Relaxed surfaces of ZnSiAs2 (I-42d)

Miller indices refer to the conventional cell with roughly a = 5.6 Å, c = 10.9 Å. A slab's termination, or an adsorbate's site, needn't be the most stable one. Unless it was free, the lattice is the bulk crystal's, which may come from another functional.

A (102) slab (20 As, 10 Si and 10 Zn atoms), relaxed in RPBE:
40
Lattice="5.7275 0 0 0 15.9748 0 0 0 22.0404" pbc="T T F"
As 4.277 2.177 6.622
As 4.042 13.949 6.754
As 4.428 5.967 6.853
As 4.221 9.779 6.995
Zn 5.324 0.008 7.352
Zn 5.386 12 7.419
Si 5.401 3.918 7.563
Si 5.475 7.902 7.685
Zn 3.104 1.918 8.91
Si 3.022 13.931 8.871
As 1.569 15.873 8.935
Zn 2.999 5.856 9.023
Si 2.936 9.954 9.022
As 1.607 11.947 8.973
As 1.474 3.884 9.101
As 1.594 7.94 9.084
Zn 0.046 11.917 10.936
As 4.38 13.988 10.912
Si 0.166 15.886 10.908
As 4.505 1.884 11.02
As 4.29 9.871 11.02
Si 0.166 3.856 11.132
As 4.38 5.754 11.128
Zn 0.046 7.825 11.105
As 1.474 15.858 12.94
Si 2.936 9.788 13.018
As 1.594 11.802 12.956
Zn 2.999 13.886 13.018
Zn 3.104 1.849 13.13
As 1.569 3.869 13.105
As 1.607 7.795 13.067
Si 3.022 5.811 13.169
Si 5.475 11.839 14.355
Si 5.401 15.824 14.477
Zn 5.386 7.742 14.621
Zn 5.324 3.759 14.688
As 4.221 9.963 15.045
As 4.428 13.775 15.187
As 4.042 5.793 15.287
As 4.277 1.591 15.418

A (102) slab with H added as an adsorbate (40 As, 1 H, 20 Si and 20 Zn atoms), relaxed in RPBE with the first 48 atoms held:
81
Lattice="11.455 0 0 0 15.9748 0 0 0 22.0404" pbc="T T F"
As 4.277 2.177 5.372
As 10.004 2.177 5.372
As 4.042 13.949 5.504
As 9.769 13.949 5.504
As 4.428 5.967 5.603
As 10.155 5.967 5.603
As 4.221 9.779 5.745
As 9.948 9.779 5.745
Zn 5.324 0.008 6.102
Zn 11.051 0.008 6.102
Zn 5.386 12 6.169
Zn 11.113 12 6.169
Si 5.401 3.918 6.313
Si 11.129 3.918 6.313
Si 5.475 7.902 6.435
Si 11.202 7.902 6.435
Si 3.022 13.931 7.621
Si 8.75 13.931 7.621
Zn 3.104 1.918 7.66
Zn 8.832 1.918 7.66
As 1.607 11.947 7.723
As 7.334 11.947 7.723
As 1.569 15.873 7.685
As 7.296 15.873 7.685
Zn 2.999 5.856 7.773
Zn 8.727 5.856 7.773
As 1.594 7.94 7.834
As 7.321 7.94 7.834
Si 2.936 9.954 7.772
Si 8.664 9.954 7.772
As 1.474 3.884 7.851
As 7.202 3.884 7.851
Zn 0.046 11.917 9.686
Zn 5.773 11.917 9.686
As 4.38 13.988 9.662
As 10.108 13.988 9.662
Si 0.166 15.886 9.658
Si 5.894 15.886 9.658
As 4.505 1.884 9.77
As 10.232 1.884 9.77
As 4.29 9.871 9.77
As 10.018 9.871 9.77
Si 0.166 3.856 9.882
Si 5.894 3.856 9.882
As 4.38 5.754 9.878
As 10.108 5.754 9.878
Zn 0.046 7.825 9.855
Zn 5.773 7.825 9.855
As 1.625 11.825 11.702
As 7.205 11.777 11.7
As 1.479 15.845 11.671
As 7.193 15.815 11.696
As 7.303 3.859 11.849
As 1.62 7.809 11.809
As 7.335 7.813 11.825
Si 2.977 9.803 11.804
Si 8.645 9.849 11.768
Zn 8.684 13.785 11.758
Zn 3.079 13.91 11.834
Zn 3.108 1.836 11.899
Zn 8.823 1.806 11.885
As 1.566 3.862 11.851
Si 3.025 5.81 11.915
Si 8.748 5.818 11.914
Si 11.224 11.842 13.089
Si 11.13 15.815 13.203
Si 5.385 15.761 13.25
Zn 5.331 3.708 13.416
Zn 11.047 3.737 13.424
Zn 5.376 7.771 13.39
Zn 11.122 7.766 13.353
Si 5.739 11.761 13.591
As 4.19 9.931 13.845
As 9.959 9.973 13.786
As 10.153 13.769 13.913
As 4.077 5.766 14.009
As 9.795 5.797 14.016
As 4.41 13.765 13.988
As 4.265 1.578 14.152
As 10.003 1.579 14.162
H 6.584 11.629 14.826

A (102) slab with H added as an adsorbate (40 As, 1 H, 20 Si and 20 Zn atoms), relaxed in RPBE with the first 48 atoms held:
81
Lattice="11.455 0 0 0 15.9748 0 0 0 22.0404" pbc="T T F"
As 4.277 2.177 5.372
As 10.004 2.177 5.372
As 4.042 13.949 5.504
As 9.769 13.949 5.504
As 4.428 5.967 5.603
As 10.155 5.967 5.603
As 4.221 9.779 5.745
As 9.948 9.779 5.745
Zn 5.324 0.008 6.102
Zn 11.051 0.008 6.102
Zn 5.386 12 6.169
Zn 11.113 12 6.169
Si 5.401 3.918 6.313
Si 11.129 3.918 6.313
Si 5.475 7.902 6.435
Si 11.202 7.902 6.435
Si 3.022 13.931 7.621
Si 8.75 13.931 7.621
Zn 3.104 1.918 7.66
Zn 8.832 1.918 7.66
As 1.607 11.947 7.723
As 7.334 11.947 7.723
As 1.569 15.873 7.685
As 7.296 15.873 7.685
Zn 2.999 5.856 7.773
Zn 8.727 5.856 7.773
As 1.594 7.94 7.834
As 7.321 7.94 7.834
Si 2.936 9.954 7.772
Si 8.664 9.954 7.772
As 1.474 3.884 7.851
As 7.202 3.884 7.851
Zn 0.046 11.917 9.686
Zn 5.773 11.917 9.686
As 4.38 13.988 9.662
As 10.108 13.988 9.662
Si 0.166 15.886 9.658
Si 5.894 15.886 9.658
As 4.505 1.884 9.77
As 10.232 1.884 9.77
As 4.29 9.871 9.77
As 10.018 9.871 9.77
Si 0.166 3.856 9.882
Si 5.894 3.856 9.882
As 4.38 5.754 9.878
As 10.108 5.754 9.878
Zn 0.046 7.825 9.855
Zn 5.773 7.825 9.855
As 1.569 11.813 11.715
As 7.316 11.804 11.696
As 1.462 15.846 11.674
As 7.224 15.852 11.675
As 7.303 3.846 11.83
As 1.608 7.793 11.816
As 7.331 7.789 11.816
Si 2.926 9.804 11.768
Si 8.662 9.789 11.769
Zn 2.993 13.899 11.757
Zn 8.769 13.868 11.802
Zn 3.094 1.795 11.872
As 1.562 3.859 11.866
Si 3.026 5.798 11.916
Si 8.746 5.799 11.912
Zn 8.887 1.837 11.966
Si 5.47 11.836 13.098
Si 11.186 11.871 13.156
Si 5.412 15.819 13.201
Zn 5.341 3.75 13.408
Zn 5.377 7.757 13.363
Zn 11.106 7.762 13.353
Zn 11.064 3.713 13.495
Si 0.051 15.814 13.611
As 4.206 9.966 13.8
As 9.927 9.965 13.8
As 4.425 13.776 13.924
As 10.157 13.801 13.929
As 4.058 5.786 14.025
As 9.787 5.798 14.017
As 4.296 1.591 14.152
As 10.003 1.592 14.152
H 1.115 15.713 14.666

A (102) slab with H added as an adsorbate (40 As, 1 H, 20 Si and 20 Zn atoms), relaxed in RPBE with the first 48 atoms held:
81
Lattice="11.455 0 0 0 15.9748 0 0 0 22.0404" pbc="T T F"
As 4.277 2.177 5.372
As 10.004 2.177 5.372
As 4.042 13.949 5.504
As 9.769 13.949 5.504
As 4.428 5.967 5.603
As 10.155 5.967 5.603
As 4.221 9.779 5.745
As 9.948 9.779 5.745
Zn 5.324 0.008 6.102
Zn 11.051 0.008 6.102
Zn 5.386 12 6.169
Zn 11.113 12 6.169
Si 5.401 3.918 6.313
Si 11.129 3.918 6.313
Si 5.475 7.902 6.435
Si 11.202 7.902 6.435
Si 3.022 13.931 7.621
Si 8.75 13.931 7.621
Zn 3.104 1.918 7.66
Zn 8.832 1.918 7.66
As 1.607 11.947 7.723
As 7.334 11.947 7.723
As 1.569 15.873 7.685
As 7.296 15.873 7.685
Zn 2.999 5.856 7.773
Zn 8.727 5.856 7.773
As 1.594 7.94 7.834
As 7.321 7.94 7.834
Si 2.936 9.954 7.772
Si 8.664 9.954 7.772
As 1.474 3.884 7.851
As 7.202 3.884 7.851
Zn 0.046 11.917 9.686
Zn 5.773 11.917 9.686
As 4.38 13.988 9.662
As 10.108 13.988 9.662
Si 0.166 15.886 9.658
Si 5.894 15.886 9.658
As 4.505 1.884 9.77
As 10.232 1.884 9.77
As 4.29 9.871 9.77
As 10.018 9.871 9.77
Si 0.166 3.856 9.882
Si 5.894 3.856 9.882
As 4.38 5.754 9.878
As 10.108 5.754 9.878
Zn 0.046 7.825 9.855
Zn 5.773 7.825 9.855
As 1.589 11.822 11.697
As 7.312 11.82 11.691
As 1.468 15.843 11.691
As 7.194 15.844 11.693
As 7.332 3.849 11.822
Si 2.936 5.815 11.806
As 1.587 7.82 11.845
As 7.368 7.817 11.787
Si 2.939 9.811 11.775
Si 8.683 9.822 11.776
Zn 3.044 13.89 11.791
Zn 8.764 13.886 11.793
Zn 3.116 1.82 11.9
Zn 8.872 1.807 11.907
As 1.556 3.84 11.868
Si 8.761 5.814 11.932
Si 5.449 11.865 13.09
Si 11.171 11.854 13.083
Si 5.369 15.78 13.199
Si 11.099 15.816 13.205
Zn 5.457 3.48 13.415
Zn 11.023 3.746 13.446
Zn 11.074 7.758 13.387
Zn 5.499 8.003 13.355
As 4.406 5.775 13.715
As 4.177 10.015 13.846
As 9.94 9.972 13.816
As 4.432 13.775 13.99
As 10.163 13.784 13.974
As 9.762 5.79 14.056
As 4.239 1.54 14.21
As 10.003 1.596 14.193
H 3.326 5.886 14.796

A (102) slab with H added as an adsorbate (40 As, 1 H, 20 Si and 20 Zn atoms, net moment 1 μB), relaxed in RPBE with the first 48 atoms held:
81
Lattice="11.455 0 0 0 15.9748 0 0 0 22.0404" pbc="T T F"
As 4.277 2.177 5.372
As 10.004 2.177 5.372
As 4.042 13.949 5.504
As 9.769 13.949 5.504
As 4.428 5.967 5.603
As 10.155 5.967 5.603
As 4.221 9.779 5.745
As 9.948 9.779 5.745
Zn 5.324 0.008 6.102
Zn 11.051 0.008 6.102
Zn 5.386 12 6.169
Zn 11.113 12 6.169
Si 5.401 3.918 6.313
Si 11.129 3.918 6.313
Si 5.475 7.902 6.435
Si 11.202 7.902 6.435
Si 3.022 13.931 7.621
Si 8.75 13.931 7.621
Zn 3.104 1.918 7.66
Zn 8.832 1.918 7.66
As 1.607 11.947 7.723
As 7.334 11.947 7.723
As 1.569 15.873 7.685
As 7.296 15.873 7.685
Zn 2.999 5.856 7.773
Zn 8.727 5.856 7.773
As 1.594 7.94 7.834
As 7.321 7.94 7.834
Si 2.936 9.954 7.772
Si 8.664 9.954 7.772
As 1.474 3.884 7.851
As 7.202 3.884 7.851
Zn 0.046 11.917 9.686
Zn 5.773 11.917 9.686
As 4.38 13.988 9.662
As 10.108 13.988 9.662
Si 0.166 15.886 9.658
Si 5.894 15.886 9.658
As 4.505 1.884 9.77
As 10.232 1.884 9.77
As 4.29 9.871 9.77
As 10.018 9.871 9.77
Si 0.166 3.856 9.882
Si 5.894 3.856 9.882
As 4.38 5.754 9.878
As 10.108 5.754 9.878
Zn 0.046 7.825 9.855
Zn 5.773 7.825 9.855
As 1.586 11.764 11.724
As 7.241 11.762 11.7
Zn 2.886 13.882 11.665
As 7.234 15.848 11.674
As 1.46 15.886 11.694
As 7.305 3.87 11.85
As 1.614 7.802 11.813
As 7.328 7.806 11.827
Si 2.982 9.78 11.799
Si 8.653 9.816 11.764
Zn 8.706 13.793 11.77
Zn 3.126 1.858 11.89
Zn 8.85 1.855 11.879
As 1.572 3.868 11.86
Si 3.023 5.816 11.919
Si 8.747 5.823 11.917
Si 11.193 11.815 13.116
Si 11.111 15.815 13.229
Si 5.501 15.97 13.266
Zn 5.351 3.801 13.436
Zn 11.045 3.755 13.432
Zn 11.116 7.744 13.363
Zn 5.381 7.751 13.406
Si 5.857 11.631 13.635
As 4.621 13.764 13.558
As 9.934 9.949 13.803
As 4.197 9.931 13.874
As 10.149 13.76 13.935
As 4.035 5.79 14.042
As 9.773 5.791 14.032
As 4.291 1.649 14.22
As 9.999 1.587 14.175
H 3.918 13.833 14.909

A (102) slab with CH3 added as an adsorbate (40 As, 1 C, 3 H, 20 Si and 20 Zn atoms), relaxed in RPBE with the first 48 atoms held:
84
Lattice="11.455 0 0 0 15.9748 0 0 0 22.0404" pbc="T T F"
As 4.277 2.177 5.372
As 10.004 2.177 5.372
As 4.042 13.949 5.504
As 9.769 13.949 5.504
As 4.428 5.967 5.603
As 10.155 5.967 5.603
As 4.221 9.779 5.745
As 9.948 9.779 5.745
Zn 5.324 0.008 6.102
Zn 11.051 0.008 6.102
Zn 5.386 12 6.169
Zn 11.113 12 6.169
Si 5.401 3.918 6.313
Si 11.129 3.918 6.313
Si 5.475 7.902 6.435
Si 11.202 7.902 6.435
Si 3.022 13.931 7.621
Si 8.75 13.931 7.621
Zn 3.104 1.918 7.66
Zn 8.832 1.918 7.66
As 1.607 11.947 7.723
As 7.334 11.947 7.723
As 1.569 15.873 7.685
As 7.296 15.873 7.685
Zn 2.999 5.856 7.773
Zn 8.727 5.856 7.773
As 1.594 7.94 7.834
As 7.321 7.94 7.834
Si 2.936 9.954 7.772
Si 8.664 9.954 7.772
As 1.474 3.884 7.851
As 7.202 3.884 7.851
Zn 0.046 11.917 9.686
Zn 5.773 11.917 9.686
As 4.38 13.988 9.662
As 10.108 13.988 9.662
Si 0.166 15.886 9.658
Si 5.894 15.886 9.658
As 4.505 1.884 9.77
As 10.232 1.884 9.77
As 4.29 9.871 9.77
As 10.018 9.871 9.77
Si 0.166 3.856 9.882
Si 5.894 3.856 9.882
As 4.38 5.754 9.878
As 10.108 5.754 9.878
Zn 0.046 7.825 9.855
Zn 5.773 7.825 9.855
As 1.454 11.772 11.74
As 7.359 11.825 11.692
As 1.464 15.813 11.698
As 7.209 15.849 11.666
As 1.577 3.86 11.849
As 7.295 3.861 11.85
As 1.606 7.816 11.829
As 7.352 7.806 11.8
Si 8.703 9.802 11.798
Si 2.915 9.855 11.77
Zn 2.944 13.774 11.754
Zn 8.799 13.911 11.818
Zn 3.092 1.803 11.882
Zn 8.839 1.839 11.9
Si 3.02 5.821 11.914
Si 8.754 5.808 11.913
Si 5.505 11.841 13.079
Si 5.406 15.817 13.198
Si 11.103 15.761 13.247
Zn 5.409 7.747 13.343
Zn 5.322 3.737 13.425
Zn 11.057 3.715 13.41
Zn 11.09 7.774 13.384
Si 0.011 11.764 13.673
As 9.899 9.931 13.84
As 4.262 9.959 13.767
As 4.437 13.768 13.902
As 4.066 5.795 14.017
As 9.799 5.766 14.01
As 10.107 13.774 13.971
As 4.277 1.578 14.16
As 9.996 1.585 14.154
C 0.972 11.641 15.313
H 1.549 10.709 15.37
H 1.666 12.486 15.417
H 0.26 11.669 16.15

A (102) slab with CH3 added as an adsorbate (40 As, 1 C, 3 H, 20 Si and 20 Zn atoms), relaxed in RPBE with the first 48 atoms held:
84
Lattice="11.455 0 0 0 15.9748 0 0 0 22.0404" pbc="T T F"
As 4.277 2.177 5.372
As 10.004 2.177 5.372
As 4.042 13.949 5.504
As 9.769 13.949 5.504
As 4.428 5.967 5.603
As 10.155 5.967 5.603
As 4.221 9.779 5.745
As 9.948 9.779 5.745
Zn 5.324 0.008 6.102
Zn 11.051 0.008 6.102
Zn 5.386 12 6.169
Zn 11.113 12 6.169
Si 5.401 3.918 6.313
Si 11.129 3.918 6.313
Si 5.475 7.902 6.435
Si 11.202 7.902 6.435
Si 3.022 13.931 7.621
Si 8.75 13.931 7.621
Zn 3.104 1.918 7.66
Zn 8.832 1.918 7.66
As 1.607 11.947 7.723
As 7.334 11.947 7.723
As 1.569 15.873 7.685
As 7.296 15.873 7.685
Zn 2.999 5.856 7.773
Zn 8.727 5.856 7.773
As 1.594 7.94 7.834
As 7.321 7.94 7.834
Si 2.936 9.954 7.772
Si 8.664 9.954 7.772
As 1.474 3.884 7.851
As 7.202 3.884 7.851
Zn 0.046 11.917 9.686
Zn 5.773 11.917 9.686
As 4.38 13.988 9.662
As 10.108 13.988 9.662
Si 0.166 15.886 9.658
Si 5.894 15.886 9.658
As 4.505 1.884 9.77
As 10.232 1.884 9.77
As 4.29 9.871 9.77
As 10.018 9.871 9.77
Si 0.166 3.856 9.882
Si 5.894 3.856 9.882
As 4.38 5.754 9.878
As 10.108 5.754 9.878
Zn 0.046 7.825 9.855
Zn 5.773 7.825 9.855
As 1.567 11.821 11.722
As 7.319 11.788 11.682
As 1.432 15.843 11.728
As 7.241 15.851 11.656
As 7.311 3.852 11.818
As 1.608 7.797 11.815
As 7.33 7.786 11.814
Si 2.925 9.81 11.769
Si 8.667 9.778 11.768
Zn 2.989 13.916 11.757
Zn 8.75 13.855 11.774
Zn 3.088 1.784 11.875
Zn 8.876 1.846 11.937
As 1.558 3.856 11.869
Si 3.023 5.799 11.917
Si 8.749 5.802 11.91
Si 5.485 11.831 13.09
Si 11.17 11.871 13.149
Si 5.447 15.826 13.19
Zn 5.366 3.798 13.398
Zn 11.11 7.749 13.352
Zn 5.378 7.759 13.365
Zn 11.047 3.699 13.484
Si 0.017 15.8 13.699
As 4.21 9.972 13.799
As 9.929 9.955 13.797
As 4.461 13.78 13.908
As 10.094 13.779 13.903
As 4.049 5.796 14.03
As 9.781 5.794 14.02
As 4.362 1.62 14.13
As 9.946 1.592 14.132
H 1.78 14.721 15.156
C 1.179 15.638 15.197
H 1.855 0.524 15.275
H 0.551 15.603 16.101

A (102) slab with CH3 added as an adsorbate (40 As, 1 C, 3 H, 20 Si and 20 Zn atoms), relaxed in RPBE with the first 48 atoms held:
84
Lattice="11.455 0 0 0 15.9748 0 0 0 22.0404" pbc="T T F"
As 4.277 2.177 5.372
As 10.004 2.177 5.372
As 4.042 13.949 5.504
As 9.769 13.949 5.504
As 4.428 5.967 5.603
As 10.155 5.967 5.603
As 4.221 9.779 5.745
As 9.948 9.779 5.745
Zn 5.324 0.008 6.102
Zn 11.051 0.008 6.102
Zn 5.386 12 6.169
Zn 11.113 12 6.169
Si 5.401 3.918 6.313
Si 11.129 3.918 6.313
Si 5.475 7.902 6.435
Si 11.202 7.902 6.435
Si 3.022 13.931 7.621
Si 8.75 13.931 7.621
Zn 3.104 1.918 7.66
Zn 8.832 1.918 7.66
As 1.607 11.947 7.723
As 7.334 11.947 7.723
As 1.569 15.873 7.685
As 7.296 15.873 7.685
Zn 2.999 5.856 7.773
Zn 8.727 5.856 7.773
As 1.594 7.94 7.834
As 7.321 7.94 7.834
Si 2.936 9.954 7.772
Si 8.664 9.954 7.772
As 1.474 3.884 7.851
As 7.202 3.884 7.851
Zn 0.046 11.917 9.686
Zn 5.773 11.917 9.686
As 4.38 13.988 9.662
As 10.108 13.988 9.662
Si 0.166 15.886 9.658
Si 5.894 15.886 9.658
As 4.505 1.884 9.77
As 10.232 1.884 9.77
As 4.29 9.871 9.77
As 10.018 9.871 9.77
Si 0.166 3.856 9.882
Si 5.894 3.856 9.882
As 4.38 5.754 9.878
As 10.108 5.754 9.878
Zn 0.046 7.825 9.855
Zn 5.773 7.825 9.855
As 1.59 11.822 11.698
As 7.312 11.821 11.69
As 1.468 15.843 11.691
As 7.196 15.844 11.692
As 7.333 3.849 11.819
Si 2.94 5.811 11.817
As 1.588 7.818 11.845
As 7.368 7.817 11.784
Si 2.939 9.81 11.775
Si 8.681 9.823 11.774
Zn 3.045 13.89 11.792
Zn 8.765 13.887 11.792
Zn 3.116 1.821 11.899
Zn 8.87 1.808 11.905
As 1.554 3.839 11.866
Si 8.757 5.813 11.927
Si 5.451 11.865 13.089
Si 11.172 11.854 13.083
Si 5.372 15.783 13.199
Si 11.099 15.814 13.204
Zn 5.494 7.978 13.347
Zn 5.451 3.51 13.409
Zn 11.013 3.74 13.435
Zn 11.064 7.762 13.373
As 4.383 5.774 13.755
As 4.185 10.009 13.84
As 9.937 9.974 13.815
As 9.76 5.789 14.049
As 4.434 13.777 13.99
As 10.162 13.784 13.973
As 4.249 1.549 14.205
As 10 1.593 14.191
H 2.481 6.765 15.221
H 2.494 4.972 15.337
C 3.112 5.875 15.305
H 3.718 5.936 16.217

A (102) slab (40 As, 20 Si and 20 Zn atoms), relaxed in RPBE with the first 48 atoms held:
80
Lattice="11.455 0 0 0 15.9748 0 0 0 22.0404" pbc="T T F"
As 4.277 2.177 5.372
As 10.004 2.177 5.372
As 4.042 13.949 5.504
As 9.769 13.949 5.504
As 4.428 5.967 5.603
As 10.155 5.967 5.603
As 4.221 9.779 5.745
As 9.948 9.779 5.745
Zn 5.324 0.008 6.102
Zn 11.051 0.008 6.102
Zn 5.386 12 6.169
Zn 11.113 12 6.169
Si 5.401 3.918 6.313
Si 11.129 3.918 6.313
Si 5.475 7.902 6.435
Si 11.202 7.902 6.435
Si 3.022 13.931 7.621
Si 8.75 13.931 7.621
Zn 3.104 1.918 7.66
Zn 8.832 1.918 7.66
As 1.607 11.947 7.723
As 7.334 11.947 7.723
As 1.569 15.873 7.685
As 7.296 15.873 7.685
Zn 2.999 5.856 7.773
Zn 8.727 5.856 7.773
As 1.594 7.94 7.834
As 7.321 7.94 7.834
Si 2.936 9.954 7.772
Si 8.664 9.954 7.772
As 1.474 3.884 7.851
As 7.202 3.884 7.851
Zn 0.046 11.917 9.686
Zn 5.773 11.917 9.686
As 4.38 13.988 9.662
As 10.108 13.988 9.662
Si 0.166 15.886 9.658
Si 5.894 15.886 9.658
As 4.505 1.884 9.77
As 10.232 1.884 9.77
As 4.29 9.871 9.77
As 10.018 9.871 9.77
Si 0.166 3.856 9.882
Si 5.894 3.856 9.882
As 4.38 5.754 9.878
As 10.108 5.754 9.878
Zn 0.046 7.825 9.855
Zn 5.773 7.825 9.855
As 1.591 11.798 11.706
As 7.32 11.801 11.705
As 1.474 15.854 11.69
As 7.206 15.856 11.689
As 1.607 7.793 11.816
As 7.335 7.794 11.816
Si 2.936 9.786 11.768
Si 8.664 9.788 11.768
Zn 2.997 13.88 11.766
Zn 8.73 13.881 11.768
Zn 3.107 1.845 11.883
Zn 8.832 1.853 11.88
As 1.571 3.865 11.854
As 7.297 3.869 11.854
Si 3.023 5.809 11.918
Si 8.75 5.81 11.917
Si 5.475 11.837 13.109
Si 11.201 11.833 13.112
Si 5.406 15.821 13.227
Si 11.128 15.817 13.228
Zn 5.322 3.757 13.435
Zn 11.049 3.752 13.432
Zn 5.384 7.74 13.367
Zn 11.109 7.739 13.367
As 4.22 9.961 13.795
As 9.943 9.958 13.798
As 4.429 13.774 13.937
As 10.154 13.77 13.939
As 4.043 5.791 14.035
As 9.77 5.787 14.033
As 4.282 1.588 14.169
As 10.005 1.586 14.168
